Relaxed structures: ZnTe/MgSe0.625Te0.375 on GaSb(110)

Each layer is strained to the substrate's lattice, and an alloy is one quasirandom cell.

A superlattice of the two layers (Mg32Se20Te44Zn32), relaxed in r2SCAN:
128
Lattice="8.6394 0 0 0 12.218 0 0 0 34.524" pbc="T T T"
Zn 0.01 0.116 1.039
Zn 4.312 0.103 0.982
Zn 0.014 6.178 1.005
Te 2.149 4.631 1.081
Te 6.495 4.649 1.108
Zn 4.312 6.125 1.14
Te 2.152 10.805 1.096
Te 6.49 10.814 1.076
Te 4.323 1.613 3.173
Te 8.637 1.614 3.219
Zn 2.156 3.128 3.243
Te -0.001 7.733 3.159
Te 4.322 7.734 3.23
Zn 2.16 9.258 3.24
Zn 6.48 9.269 3.217
Zn 6.484 3.14 3.256
Zn 4.322 0.085 5.337
Zn 0.001 6.202 5.326
Zn 8.638 0.076 5.366
Te 2.161 4.678 5.372
Te 6.479 4.68 5.388
Zn 4.32 6.201 5.376
Te 2.161 10.781 5.386
Te 6.479 10.777 5.375
Te 0 1.617 7.511
Te 4.32 1.614 7.499
Zn 2.16 3.139 7.517
Zn 6.48 3.138 7.527
Te 0.001 7.719 7.499
Te 4.318 7.724 7.526
Zn 2.159 9.244 7.529
Zn 6.48 9.24 7.519
Zn -0.001 0.082 9.659
Zn 4.321 0.082 9.656
Te 2.159 4.661 9.677
Te 6.48 4.664 9.683
Zn 0.002 6.188 9.657
Zn 4.318 6.182 9.663
Te 2.159 10.78 9.679
Te 6.481 10.778 9.664
Te 4.321 1.606 11.82
Te 8.637 1.608 11.813
Zn 2.16 3.125 11.831
Zn 6.479 3.134 11.838
Te 0 7.723 11.813
Te 4.319 7.728 11.798
Zn 2.159 9.247 11.834
Zn 6.48 9.248 11.818
Zn 4.31 6.201 13.937
Zn 0 0.077 13.96
Zn 4.318 0.089 13.984
Te 2.163 4.665 13.981
Te 6.477 4.673 13.991
Zn 0.01 6.191 13.962
Te 2.16 10.773 13.999
Te 6.477 10.773 13.969
Te 0.009 1.62 16.101
Te 4.308 1.62 16.146
Zn 2.153 3.149 16.148
Zn 6.485 3.132 16.145
Te 0.013 7.682 16.143
Te 4.306 7.696 16.091
Zn 6.483 9.191 16.081
Zn 2.155 9.241 16.154
Se 6.505 4.476 18.222
Mg 4.316 5.838 18.175
Se 2.145 10.633 18.227
Se 2.132 4.473 18.256
Te 6.491 10.652 18.263
Mg 0.002 5.946 18.353
Mg 0.125 12.203 18.353
Mg 4.191 12.178 18.405
Mg 6.483 2.884 20.253
Mg 2.042 9.089 20.28
Se 0.041 1.532 20.402
Se 4.275 1.536 20.444
Mg 2.151 3.02 20.404
Te 4.278 7.479 20.377
Mg 6.601 8.954 20.43
Se 0.049 7.462 20.457
Mg 4.307 0.15 22.63
Mg 0.007 0.192 22.606
Se 2.103 4.406 22.597
Te 6.535 4.413 22.567
Mg 4.197 5.863 22.588
Mg 0.128 6.068 22.636
Te 2.132 10.671 22.563
Te 6.501 10.69 22.579
Se 0.04 1.518 24.813
Se 4.278 1.527 24.823
Mg 2.144 3.004 24.772
Se 0.044 7.479 24.814
Te 4.282 7.494 24.791
Mg 6.601 8.99 24.752
Mg 6.492 2.881 24.868
Mg 2.043 9.116 24.855
Mg 0.117 0.045 26.927
Mg 4.195 0.006 26.927
Se 2.113 4.442 26.915
Se 6.529 4.44 26.906
Mg 4.32 5.767 26.931
Mg 0.006 5.961 26.927
Se 2.13 10.677 26.897
Te 6.501 10.678 26.926
Mg 6.491 2.876 28.938
Mg 2.041 9.103 28.928
Se 0.042 1.521 29.039
Se 4.276 1.527 29.03
Se 0.046 7.465 29.05
Mg 2.145 3.008 29.057
Te 4.279 7.482 29.081
Mg 6.602 8.973 29.09
Mg 4.314 0.14 31.228
Se 2.103 4.402 31.238
Te 6.535 4.411 31.23
Mg 0.121 6.067 31.248
Te 2.13 10.685 31.19
Te 6.505 10.693 31.246
Mg 0.002 0.192 31.254
Mg 4.2 5.858 31.298
Se 4.293 1.493 33.44
Mg 2.15 2.947 33.379
Se 0.024 7.507 33.415
Mg 2.036 9.093 33.441
Se 0.024 1.491 33.489
Mg 6.484 2.851 33.504
Te 4.308 7.547 33.473
Mg 6.614 9.052 33.451
